Relaxed surfaces of La3O7 (C2/m)

Miller indices refer to the conventional cell with roughly a = 6.7 Å, b = 4.0 Å, c = 24.0 Å, beta = 88.8°. A slab's termination, or an adsorbate's site, needn't be the most stable one. Unless it was free, the lattice is the bulk crystal's, which may come from another functional.

A (001) slab (12 La and 28 O atoms), relaxed in r2SCAN with the first 22 atoms held:
40
Lattice="4.0649 0 0 0 6.7556 0 0 0 37.0311" pbc="T T F"
O 0 1.761 12.603
O 2.032 5.139 12.603
O 2.032 0.696 14.45
O 0 4.074 14.45
La 0 1.768 15.079
La 2.032 5.145 15.079
O 2.032 2.814 16.399
O 0 6.192 16.399
O 0 0.563 17.359
O 2.032 3.941 17.359
La 2.032 1.61 18.68
La 0 4.988 18.68
O 0 2.682 19.309
O 2.032 6.06 19.309
O 2.032 1.617 21.155
O 0 4.994 21.155
La 0 2.694 21.783
La 2.032 6.072 21.783
O 0 0.344 23.124
O 2.032 3.721 23.124
O 0 1.508 24.039
O 2.032 4.885 24.039
O 0 3.119 7.822
O 2.032 6.497 7.822
La 0 0.816 8.388
La 2.032 4.193 8.388
O 2.032 1.869 9.72
O 0 5.247 9.72
O 2.032 3.035 10.633
O 0 6.413 10.633
La 2.032 0.683 11.975
La 0 4.061 11.975
La 2.032 2.561 25.371
La 0 5.939 25.371
O 2.032 0.259 25.94
O 0 3.637 25.939
O 2.032 2.744 28.418
O 0 6.116 28.419
O 0 0.322 29.145
O 2.032 3.703 29.15

A (11-2) slab (48 La and 112 O atoms), relaxed in r2SCAN:
160
Lattice="7.8842 0 0 3.7537 24.9464 0 0 0 30.1361" pbc="T T F"
O 2.355 2.361 9.084
O 6.297 2.361 9.084
O 4.283 6.127 9.07
O 8.224 6.129 9.075
O 5.205 9.522 9.256
O 9.146 9.526 9.256
O 4.273 12.831 9.403
O 8.259 12.85 9.382
La 3.247 8.541 9.606
La 7.19 8.542 9.606
O 3.232 20.089 9.616
O 7.174 20.089 9.616
O 5.182 23.852 9.564
O 9.125 23.851 9.564
La 0.392 1.337 9.827
La 4.334 1.337 9.827
La 2.365 4.559 9.879
La 6.307 4.559 9.879
O 4.176 11.811 10.077
O 8.199 11.838 10.072
O 1.109 6.672 10.221
O 5.044 6.667 10.223
O 6.189 16.648 10.171
O 10.132 16.648 10.17
La 5.206 19.08 10.375
La 9.148 19.08 10.375
La 7.176 22.297 10.376
La 11.118 22.297 10.376
O 6.059 24.559 10.537
O 10.001 24.559 10.537
O 4.334 3.591 10.796
O 8.276 3.592 10.796
La 4.199 15.112 11.056
La 8.142 15.111 11.056
O 3.19 17.336 11.096
O 7.132 17.336 11.096
O 5.212 21.354 11.307
O 9.154 21.354 11.307
O 3.111 8.236 11.929
O 7.053 8.234 11.928
O 2.248 14.214 11.874
O 6.19 14.211 11.871
O 0.213 1.053 12.212
O 4.155 1.053 12.212
O 2.174 4.96 12.466
O 6.116 4.96 12.467
La 1.136 7.287 12.701
La 5.078 7.286 12.701
O 5.02 18.804 12.749
O 8.962 18.805 12.749
O 1.778 11.111 12.934
O 5.709 11.109 12.936
O 6.989 22.684 12.934
O 10.931 22.684 12.934
La 2.18 0.065 13.127
La 6.123 0.065 13.127
La 4.182 3.327 13.137
La 8.124 3.327 13.136
O 3.142 5.598 13.384
O 7.084 5.598 13.384
O 4.044 15.492 13.502
O 7.985 15.491 13.503
O 5.291 10.177 13.579
O 9.229 10.182 13.57
La 3.037 17.824 13.703
La 6.98 17.824 13.703
La 5.045 21.074 13.672
La 8.987 21.074 13.672
O 3.992 23.384 13.835
O 7.934 23.384 13.835
O 2.204 2.318 14.062
O 6.146 2.318 14.062
La 2.112 13.805 14.222
La 6.054 13.805 14.221
O 5.061 16.144 14.351
O 9.003 16.144 14.351
O 3.068 20.087 14.592
O 7.011 20.087 14.592
O 4.964 7.001 15.065
O 8.906 7.002 15.066
O 4.079 12.898 15.071
O 8.021 12.897 15.07
O 5.786 24.759 15.544
O 9.728 24.759 15.544
O 3.982 3.755 15.785
O 7.925 3.755 15.785
La 2.989 6.095 15.915
La 6.931 6.094 15.914
O 2.897 17.581 16.074
O 6.839 17.581 16.074
O 4.862 21.462 16.301
O 8.805 21.462 16.301
La 2.064 2.076 16.433
La 6.006 2.076 16.433
La 3.81 23.772 16.465
La 7.752 23.772 16.465
O 1.058 4.408 16.633
O 4.999 4.408 16.634
O 3.752 9.722 16.557
O 7.698 9.718 16.567
O 5.902 14.301 16.752
O 9.843 14.301 16.753
La 4.861 16.573 16.999
La 8.804 16.572 17
La 6.863 19.835 17.009
La 10.805 19.835 17.009
O 3.334 8.791 17.2
O 7.265 8.789 17.202
O 5.808 22.162 17.202
O 9.75 22.162 17.202
O 4.023 1.095 17.387
O 7.965 1.095 17.387
La 3.966 12.613 17.436
La 7.907 12.612 17.435
O 2.927 14.939 17.669
O 6.87 14.939 17.67
O 4.888 18.846 17.924
O 8.83 18.846 17.924
O 1.99 11.666 18.208
O 5.932 11.664 18.207
O 2.853 5.688 18.265
O 6.795 5.686 18.263
O 3.643 23.492 18.829
O 7.585 23.492 18.829
O 1.911 2.564 19.04
O 5.853 2.563 19.04
La 0.901 4.788 19.08
La 4.844 4.787 19.08
O 4.709 16.308 19.34
O 8.651 16.307 19.34
O 6.737 20.287 19.599
O 10.68 20.287 19.599
La 3.837 0.82 19.761
La 7.779 0.819 19.761
La 5.621 22.549 19.76
La 9.563 22.549 19.76
O 3.999 13.233 19.913
O 7.934 13.228 19.915
O 2.854 3.252 19.965
O 6.795 3.251 19.966
O 4.867 8.089 20.059
O 8.728 8.062 20.064
La 2.736 15.34 20.257
La 6.678 15.34 20.257
La 4.709 18.562 20.309
La 8.651 18.562 20.309
La 1.854 11.358 20.53
La 5.796 11.358 20.53
O 5.623 24.757 20.52
O 9.565 24.757 20.52
O 3.672 20.994 20.572
O 7.614 20.994 20.572
O 4.77 7.069 20.733
O 8.668 7.049 20.754
O 3.838 10.378 20.88
O 7.781 10.373 20.88
O 4.76 13.772 21.066
O 8.703 13.771 21.062
O 2.747 17.539 21.052
O 6.689 17.539 21.052

A (11-3) slab (48 La and 112 O atoms, net moment 1.3 μB), relaxed in r2SCAN with the first 76 atoms held:
160
Lattice="7.8842 0 0 -2.0348 26.1689 0 0 0 29.1035" pbc="T T F"
O 0.202 0.225 12.041
O 4.144 0.225 12.041
O 3.115 7.498 12.026
O 7.057 7.498 12.026
O -0.775 19.045 12.041
O 3.167 19.045 12.041
O 2.141 4.199 12.503
O 6.083 4.199 12.503
O 2.212 15.677 12.501
O 6.155 15.677 12.501
O 1.175 22.998 12.501
O 5.117 22.998 12.501
La 1.145 6.495 12.877
La 5.087 6.495 12.877
La 1.196 17.986 12.866
La 5.138 17.986 12.866
La 0.143 25.333 12.868
La 4.085 25.333 12.868
La 0.263 13.971 13.049
La 4.205 13.971 13.049
La 0.213 2.48 13.06
La 4.155 2.48 13.06
La -0.77 21.302 13.057
La 3.173 21.302 13.057
O 3.138 4.789 13.425
O 7.08 4.789 13.425
O -0.732 16.266 13.423
O 3.21 16.266 13.423
O -1.801 23.636 13.424
O 2.141 23.636 13.424
O 2.184 1.421 13.885
O 6.126 1.421 13.885
O 2.235 12.968 13.9
O 6.178 12.968 13.9
O 1.206 20.241 13.885
O 5.148 20.241 13.885
O 1.236 9.257 14.176
O 5.178 9.257 14.176
O 2.019 9.783 14.928
O 5.961 9.783 14.928
O 1.019 6.072 15.204
O 4.961 6.072 15.204
O 1.071 17.619 15.219
O 5.013 17.619 15.219
O 0.014 24.968 15.219
O 3.956 24.968 15.219
O 0.045 2.774 15.681
O 3.987 2.774 15.681
O 0.117 14.251 15.678
O 4.059 14.251 15.678
O -0.921 21.573 15.679
O 3.021 21.573 15.679
La -0.9 16.56 16.044
La 3.042 16.56 16.044
La 1.99 23.907 16.046
La 5.932 23.907 16.046
La 2.992 5.069 16.054
La 6.934 5.069 16.054
La 2.059 1.054 16.238
La 6.001 1.054 16.238
La 2.109 12.545 16.227
La 6.052 12.545 16.227
La 1.077 19.876 16.235
La 5.019 19.876 16.235
O 1.042 3.363 16.603
O 4.984 3.363 16.603
O 1.114 14.84 16.6
O 5.056 14.84 16.6
O 0.045 22.21 16.602
O 3.987 22.21 16.602
O 0.14 11.542 17.078
O 4.082 11.542 17.078
O -0.89 18.815 17.062
O 3.053 18.815 17.062
O -1.947 26.164 17.063
O 1.995 26.164 17.063
O -1.128 15.239 7.414
O 5.78 14.441 7.663
O 2.328 1.69 8.993
O 6.269 1.689 8.993
O 1.36 20.605 9.005
O 5.306 20.608 9.004
O 0.32 5.466 9.197
O 4.263 5.469 9.205
O -0.634 24.385 9.228
O 3.307 24.385 9.23
O 1.277 8.781 9.294
O 5.19 8.777 9.276
O 0.427 17.145 9.285
O 4.282 17.142 9.343
La 0.367 0.624 9.674
La 4.309 0.623 9.674
La 3.239 7.834 9.737
La 7.198 7.8 9.749
La -0.603 19.531 9.671
La 3.338 19.535 9.676
La 6.27 3.849 9.891
La 2.331 3.85 9.891
La 6.288 15.521 9.946
La 1.353 22.766 9.907
La 5.297 22.766 9.907
La 2.347 15.54 10.016
O 5.295 17.748 10.246
O 0.245 25.019 10.25
O 4.188 25.02 10.249
O 1.153 5.99 10.306
O 5.104 5.999 10.305
O 1.352 17.746 10.281
O 0.362 2.852 10.745
O 4.304 2.852 10.747
O 0.421 14.528 10.744
O 4.301 14.533 10.76
O -0.605 21.746 10.75
O 3.336 21.749 10.751
O -0.539 10.7 11.042
O 3.349 10.694 11.124
O 0.262 11.218 11.78
O 4.201 11.207 11.806
O 2.987 7.826 17.32
O 6.936 7.834 17.294
O -0.099 8.356 17.972
O 3.791 8.342 18.057
O 2.896 4.506 18.344
O 6.776 4.513 18.359
O -1.049 16.188 18.357
O 2.892 16.188 18.357
O 1.826 23.46 18.352
O 5.767 23.463 18.353
O 5.845 1.293 18.823
O 2.099 13.047 18.798
O 6.04 13.045 18.796
O 1.902 1.292 18.858
O 0.974 20.189 18.854
O 4.917 20.19 18.854
La 4.85 3.5 19.088
La 0.909 3.519 19.158
La 0.923 15.189 19.213
La 4.869 15.192 19.213
La -0.135 22.443 19.197
La 3.809 22.443 19.196
La 0.007 11.204 19.366
La 3.947 11.241 19.355
La -1.054 18.417 19.43
La 2.887 18.416 19.429
La 1.824 25.674 19.428
La 5.765 25.678 19.433
O 2.915 1.897 19.762
O 6.77 1.895 19.817
O 1.977 10.257 19.811
O 5.946 10.264 19.824
O -1.012 13.571 19.904
O 2.938 13.574 19.903
O 1.855 20.823 19.874
O 5.796 20.824 19.875
O 0.927 17.349 20.111
O 4.87 17.352 20.111
O -0.144 24.601 20.1
O 3.802 24.604 20.099
O 1.415 4.599 21.441
O 0.437 3.804 21.688

A (11-1) slab (48 La and 112 O atoms, net moment 0.7 μB), relaxed in r2SCAN with the first 104 atoms held:
160
Lattice="7.8842 0 0 1.6579 24.168 0 0 0 33.2141" pbc="T T F"
La 2.992 7.375 12.345
La 6.934 7.375 12.345
O 3.987 5.062 12.589
O 7.929 5.062 12.589
La 4.888 17.919 12.754
La 8.83 17.919 12.754
O 3.082 10.381 12.872
O 7.024 10.381 12.872
O 1.963 15.595 13.009
O 5.905 15.595 13.009
O 4.899 20.363 13.144
O 8.841 20.363 13.144
O 2.048 1.106 13.188
O 5.991 1.106 13.188
O 1.042 5.873 13.323
O 4.984 5.873 13.323
O 3.865 11.087 13.46
O 7.807 11.087 13.46
La 2.059 3.549 13.578
La 6.001 3.549 13.578
O 2.96 16.406 13.743
O 6.902 16.406 13.743
La 3.956 14.093 13.987
La 7.898 14.093 13.987
La 0.082 0.3 14.265
La 4.024 0.3 14.265
O 2.772 22.119 14.525
O 6.714 22.119 14.525
O 4.03 2.745 14.652
O 7.972 2.745 14.652
O 2.866 7.579 14.702
O 6.808 7.579 14.702
O 1.986 13.349 15.071
O 5.928 13.349 15.071
O 4.764 18.183 15.121
O 8.706 18.183 15.121
O 3.738 22.977 15.248
O 7.68 22.977 15.248
La 4.769 20.628 15.508
La 8.711 20.628 15.508
La 0.896 6.835 15.786
La 4.838 6.835 15.786
O 1.891 4.522 16.03
O 5.833 4.522 16.03
La 2.792 17.379 16.195
La 6.735 17.379 16.195
O 0.987 9.841 16.313
O 4.929 9.841 16.313
O 3.809 15.055 16.45
O 7.751 15.055 16.45
O 3.895 0.566 16.629
O 7.837 0.566 16.629
O 2.803 19.823 16.585
O 6.745 19.823 16.585
O 2.889 5.333 16.764
O 6.831 5.333 16.764
O 1.769 10.547 16.901
O 5.711 10.547 16.901
La 3.905 3.009 17.019
La 7.848 3.009 17.019
O 4.807 15.866 17.184
O 8.749 15.866 17.184
La 1.86 13.553 17.428
La 5.802 13.553 17.428
La 3.586 23.928 17.706
La 7.529 23.928 17.706
O 4.618 21.579 17.966
O 8.56 21.579 17.966
O 1.934 2.205 18.093
O 5.876 2.205 18.093
O 0.77 7.039 18.143
O 4.712 7.039 18.143
O 3.832 12.809 18.512
O 7.774 12.809 18.512
O 2.668 17.643 18.562
O 6.61 17.643 18.562
O 1.642 22.437 18.689
O 5.584 22.437 18.689
La 2.674 20.088 18.949
La 6.616 20.088 18.949
La 2.742 6.295 19.227
La 6.684 6.295 19.227
O 3.738 3.982 19.471
O 7.68 3.982 19.471
La 4.639 16.839 19.636
La 8.581 16.839 19.636
O 2.833 9.302 19.754
O 6.775 9.302 19.754
O 1.714 14.515 19.891
O 5.656 14.515 19.891
O 4.649 19.283 20.026
O 8.592 19.283 20.026
O 1.799 0.026 20.07
O 5.741 0.026 20.07
O 0.793 4.793 20.205
O 4.735 4.793 20.205
O 3.616 10.007 20.342
O 7.558 10.007 20.342
La 1.81 2.47 20.46
La 5.752 2.47 20.46
O 2.711 15.326 20.625
O 6.653 15.326 20.625
La 3.706 13.013 20.869
La 7.648 13.013 20.869
O 3.102 8.644 8.373
O 7.044 8.644 8.372
La 1.147 7.838 9.011
La 5.089 7.839 9.01
O 2.157 5.396 9.067
O 6.099 5.396 9.068
O 0.225 1.68 9.88
O 4.167 1.68 9.88
O 2.972 6.174 10.022
O 6.916 6.175 10.022
La 4.17 4.02 10.167
La 8.112 4.02 10.167
La 2.208 0.838 10.81
La 6.15 0.838 10.81
O 4.875 22.535 11.026
O 8.817 22.535 11.026
O 2.203 3.277 11.249
O 6.145 3.277 11.249
O 1.016 8.103 11.33
O 4.958 8.103 11.33
O 2.921 18.766 11.811
O 6.863 18.766 11.811
O 1.825 23.409 11.84
O 5.767 23.409 11.84
La 2.911 21.127 12.078
La 6.853 21.127 12.078
La 5.444 23.443 21.14
La 9.386 23.443 21.14
O 3.777 1.595 21.408
O 7.719 1.595 21.408
O 2.586 21.129 21.373
O 6.528 21.129 21.373
O 2.98 7.209 21.745
O 6.921 7.21 21.743
O 1.741 12.325 21.91
O 5.681 12.323 21.913
O 4.496 17.104 21.959
O 8.436 17.104 21.957
O 3.478 22 22.189
O 7.42 22 22.189
O 3.817 7.895 22.334
O 7.763 7.893 22.33
La 4.49 19.565 22.402
La 8.431 19.565 22.401
La 2.528 16.382 23.048
La 6.471 16.38 23.047
O 3.697 14.206 23.21
O 7.611 14.18 23.231
O 2.53 18.708 23.332
O 6.473 18.705 23.333
O 4.536 14.996 24.144
O 8.492 14.976 24.114
La 1.632 12.57 24.225
La 5.523 12.602 24.204
O 3.575 11.798 24.899
O 7.55 11.797 24.941

A (21-1) slab (60 La and 140 O atoms), relaxed in r2SCAN:
200
Lattice="10.5704 0 0 2.7998 24.0624 0 0 0 29.7499" pbc="T T F"
O 4.584 16.527 8.148
O 4.577 12.14 8.464
La 3.9 8.106 8.625
O 5.82 8.817 8.577
O 8.391 19.072 8.612
O 3.763 11.253 8.663
O 4.159 5.643 8.758
O 2.27 1.769 8.904
La 8.358 21.323 8.922
O 10.311 22.813 8.9
La 6.161 18.314 9.027
La 10.639 1.009 9.343
La 2.202 3.999 9.262
O 6.217 20.72 9.254
O 4.065 17.003 9.409
O 11.338 23.744 9.372
O 7.17 16.032 9.493
O 10.646 3.368 9.586
O 9.588 8.526 9.711
O 4.96 6.279 9.843
La 7.481 7.84 9.843
O 3.626 22.742 9.814
La 4.571 14.733 9.947
O 11.998 19.111 9.907
O 8.433 11.913 10.06
O 5.898 1.737 10.183
La 9.851 18.245 10.225
La 11.968 21.406 10.212
O 8.048 5.442 10.272
La 3.759 0.916 10.523
La 5.963 4.001 10.545
O 2.815 8.24 10.565
O 7.948 10.926 10.56
O 2.706 13.872 10.562
O 7.532 16.914 10.631
O 9.717 20.634 10.624
O 4.266 23.623 10.822
O 3.665 3.375 10.873
O 10.432 15.906 10.967
O 7.399 22.59 10.954
La 11.058 7.709 11.082
O 5.236 18.839 11.146
O 1.321 5.276 11.306
O 8.838 6.16 11.3
La 8.299 14.642 11.277
La 5.19 21.23 11.321
O 9.724 1.378 11.406
La 2.936 18.16 11.387
La 7.43 0.689 11.622
O 11.172 10.65 11.649
O 6.138 13.977 11.568
La 9.688 3.837 11.696
O 11.317 16.721 11.825
O 2.937 20.58 11.846
O 6.491 7.983 11.93
O 8.039 23.379 12.034
O 7.438 3.138 12.121
O 3.736 15.789 12.143
La 4.271 7.335 12.253
O 1.386 11.327 12.268
La 12.07 14.368 12.349
O 2.017 5.95 12.43
O 8.925 18.594 12.448
O 11.067 22.383 12.366
O 4.368 10.436 12.617
O 2.875 1.202 12.688
O 5.051 4.979 12.714
O 9.732 13.684 12.808
La 6.645 17.978 12.819
La 8.883 21.021 12.787
La 0.603 0.509 13.111
La 2.825 3.619 13.108
O 4.474 16.585 13.146
O 10.248 7.888 13.217
O 6.631 20.399 13.15
O 5.057 11.135 13.316
O 0.585 2.961 13.424
O 7.432 15.586 13.416
O 11.778 23.192 13.376
La 8.007 7.157 13.557
La 5.169 14.227 13.702
O 12.655 18.453 13.678
O 4.259 22.22 13.7
O 5.772 5.728 13.764
O 8.086 10.252 13.847
O 6.595 0.972 13.942
O 8.782 4.813 14.057
O 2.974 13.581 14.085
La 10.411 17.745 14.09
La 12.642 20.861 14.064
La 4.353 0.303 14.394
La 6.595 3.387 14.374
O 3.422 7.594 14.379
O 8.189 16.35 14.424
O 8.815 10.942 14.515
O 10.379 20.189 14.46
O 4.32 2.732 14.725
O 11.157 15.394 14.676
O 4.932 23.048 14.725
La 1.164 7.003 14.795
La 8.936 13.996 14.956
O 5.78 18.266 15.025
O 7.968 22.013 15.025
O 9.514 5.605 15.075
O 1.275 10.056 15.238
O 10.292 0.81 15.29
O 1.911 4.648 15.326
O 6.678 13.405 15.371
La 3.505 17.612 15.377
La 5.747 20.696 15.356
La 8.029 0.138 15.686
La 10.26 3.253 15.661
O 7.126 7.418 15.665
O 11.889 16.186 15.693
O 3.505 20.027 15.808
O 2.005 10.745 15.907
La 4.931 6.772 16.048
O 4.328 15.271 15.986
O 8.642 22.841 16.049
O 8.016 2.546 16.072
La 2.093 13.842 16.194
O 2.668 5.412 16.334
O 9.515 18.037 16.326
O 5.031 9.858 16.439
O 11.692 21.869 16.374
O 10.422 13.111 16.534
O 3.469 0.599 16.599
O 5.626 4.414 16.604
La 7.276 17.38 16.642
La 9.497 20.489 16.64
La 3.455 3.021 16.931
O 10.938 7.315 16.942
O 5.05 16.02 17.036
La 4.017 24.041 16.963
O 5.719 10.559 17.138
O 7.225 19.797 17.061
O 1.175 2.404 17.302
O 8.083 15.049 17.32
La 8.6 6.63 17.402
O 12.403 22.678 17.384
O 8.716 9.672 17.484
La 5.828 13.664 17.497
O 6.365 5.21 17.606
O 2.663 17.862 17.629
O 4.861 21.682 17.716
O 3.609 13.016 17.82
O 7.164 0.419 17.905
O 9.354 4.278 17.926
O 9.501 10.349 18.102
La 10.983 17.162 18.054
La 2.67 20.311 18.129
O 3.962 7.021 18.182
O 10.946 19.62 18.343
La 7.164 2.839 18.363
O 11.833 14.84 18.45
O 8.779 15.723 18.444
La 7.711 23.831 18.429
La 1.801 6.356 18.473
O 4.864 2.159 18.603
La 9.612 13.29 18.669
O 10.239 5.093 18.783
O 5.502 22.471 18.796
O 6.435 17.624 18.877
O 8.634 21.438 18.928
O 0.384 0.366 19.126
O 2.568 4.085 19.119
O 7.395 7.125 19.189
O 2.158 10.081 19.175
O 7.284 12.759 19.187
La 4.138 16.999 19.206
La 6.341 20.083 19.227
La 10.821 2.754 19.526
O 2.053 15.558 19.478
La 11.503 23.656 19.538
O 4.202 19.263 19.567
O 1.673 9.094 19.675
O 8.673 1.888 19.843
La 5.529 6.263 19.803
La 2.618 13.16 19.908
O 5.14 14.721 19.907
O 9.274 22.319 19.936
O 11.081 12.476 20.042
O 10.025 17.631 20.164
O 6.036 3.994 20.34
O 2.93 4.967 20.257
La 10.032 19.99 20.407
O 12.132 21.316 20.379
O 3.884 0.278 20.496
La 7.898 17.001 20.489
La 3.941 2.686 20.723
O 7.83 19.23 20.846
O 2.59 22.247 20.848
La 4.543 23.738 20.828
O 5.94 15.358 20.991
O 1.71 1.926 21.138
O 6.318 9.746 21.062
La 6.2 12.895 21.126
O 4.281 12.184 21.174
O 5.5 8.864 21.262
O 5.516 4.471 21.602

A (201) slab (48 La and 112 O atoms, net moment 1.1 μB), relaxed in r2SCAN with the first 64 atoms held:
160
Lattice="4.0649 0 0 0 48.0946 0 0 0 28.9558" pbc="T T F"
O 0 11.463 11.942
O 2.032 35.51 11.942
La 0 21.262 12.055
La 2.032 45.31 12.055
La 0 14.505 12.2
La 2.032 38.552 12.2
La 0 7.529 12.496
La 2.032 31.576 12.496
La 0 0.772 12.641
La 2.032 24.819 12.641
O 0 10.571 12.755
La 2.032 18.052 12.762
O 2.032 34.619 12.755
La 0 42.099 12.762
O 0 3.23 12.93
O 2.032 27.277 12.93
O 2.032 20.51 13.045
O 0 44.558 13.045
O 2.032 13.814 13.201
O 0 37.861 13.201
O 2.032 6.081 13.382
O 0 30.128 13.382
O 0 23.383 13.523
O 2.032 47.43 13.523
O 0 16.598 13.622
O 2.032 40.645 13.622
O 2.032 5.033 14.428
O 0 29.081 14.428
O 0 22.296 14.527
O 2.032 46.343 14.527
O 0 15.551 14.668
O 2.032 39.598 14.668
O 0 7.817 14.849
O 2.032 31.865 14.849
O 0 1.121 15.006
O 2.032 25.168 15.006
O 2.032 18.401 15.121
O 0 42.449 15.121
La 0 3.579 15.288
O 2.032 11.06 15.295
La 2.032 27.627 15.288
O 0 35.107 15.295
La 2.032 20.86 15.409
La 0 44.907 15.409
La 2.032 14.103 15.554
La 0 38.15 15.554
La 2.032 7.126 15.85
La 0 31.173 15.85
La 2.032 0.369 15.995
La 0 24.416 15.995
O 2.032 10.169 16.108
La 0 17.649 16.116
O 0 34.216 16.108
La 2.032 41.696 16.116
O 2.032 2.827 16.283
O 0 26.875 16.283
O 0 20.108 16.398
O 2.032 44.155 16.398
O 0 13.411 16.555
O 2.032 37.459 16.555
O 0 5.678 16.736
O 2.032 29.725 16.736
O 2.032 22.98 16.877
O 0 47.028 16.877
O 0 23.057 8.062
O 2.032 47.105 8.062
O 0 16.257 8.24
O 2.032 40.305 8.24
O 0 2.103 8.403
O 0 8.558 8.412
O 2.032 19.391 8.448
O 2.032 26.15 8.404
O 2.032 32.608 8.413
O 0 43.439 8.448
La 0 4.281 8.688
La 2.032 21.731 8.676
La 2.032 28.328 8.688
La 0 45.779 8.676
O 2.032 12.059 8.768
O 0 36.108 8.777
La 2.032 15.152 8.922
La 0 39.2 8.922
La 2.032 1.053 9.17
La 0 25.1 9.171
La 2.032 8.232 9.281
La 0 18.543 9.281
La 0 32.281 9.281
La 2.032 42.59 9.281
O 2.032 3.838 9.509
O 2.032 11.133 9.547
O 0 27.885 9.51
O 0 35.18 9.553
O 0 20.957 9.75
O 2.032 45.004 9.75
O 0 14.152 9.904
O 2.032 38.199 9.904
O 0 6.462 9.984
O 2.032 30.51 9.984
O 2.032 23.853 10.204
O 0 47.9 10.205
O 2.032 17.089 10.323
O 0 41.137 10.323
O 0 5.381 11.016
O 2.032 29.429 11.015
O 2.032 22.719 11.137
O 0 46.766 11.137
O 2.032 15.952 11.262
O 0 40 11.262
O 2.032 1.569 11.596
O 2.032 8.305 11.6
O 0 25.617 11.596
O 0 32.352 11.6
O 0 18.799 11.745
O 2.032 42.847 11.745
La 2.032 3.956 11.955
La 0 28.003 11.955
O 2.032 16.242 16.978
O 0 40.289 16.978
O 0 4.65 17.811
O 2.032 21.871 17.829
O 2.032 28.698 17.811
O 0 45.918 17.829
O 2.032 15.181 17.964
O 0 39.228 17.964
O 2.032 7.399 18.158
O 0 31.446 18.158
O 2.032 0.692 18.281
O 0 24.74 18.28
O 0 17.872 18.467
O 2.032 41.921 18.467
La 2.032 2.956 18.73
La 0 27.003 18.73
O 0 10.506 18.865
La 0 13.683 18.877
La 0 20.462 18.87
O 2.032 34.555 18.868
La 2.032 37.731 18.877
La 2.032 44.508 18.87
La 0 6.684 19.085
La 2.032 30.731 19.085
O 2.032 12.899 19.41
La 2.032 23.861 19.381
O 0 36.948 19.411
La 0 47.908 19.38
La 2.032 17.269 19.499
La 0 41.316 19.5
O 0 2.231 19.582
O 2.032 26.279 19.582
O 0 9.611 19.679
O 2.032 19.568 19.662
O 2.032 33.659 19.681
O 0 43.616 19.663
O 0 22.623 19.983
O 2.032 46.67 19.983
O 2.032 5.337 20.162
O 0 15.928 20.171
O 0 29.384 20.163
O 2.032 39.977 20.17
O 2.032 6.521 20.782
O 0 30.568 20.782
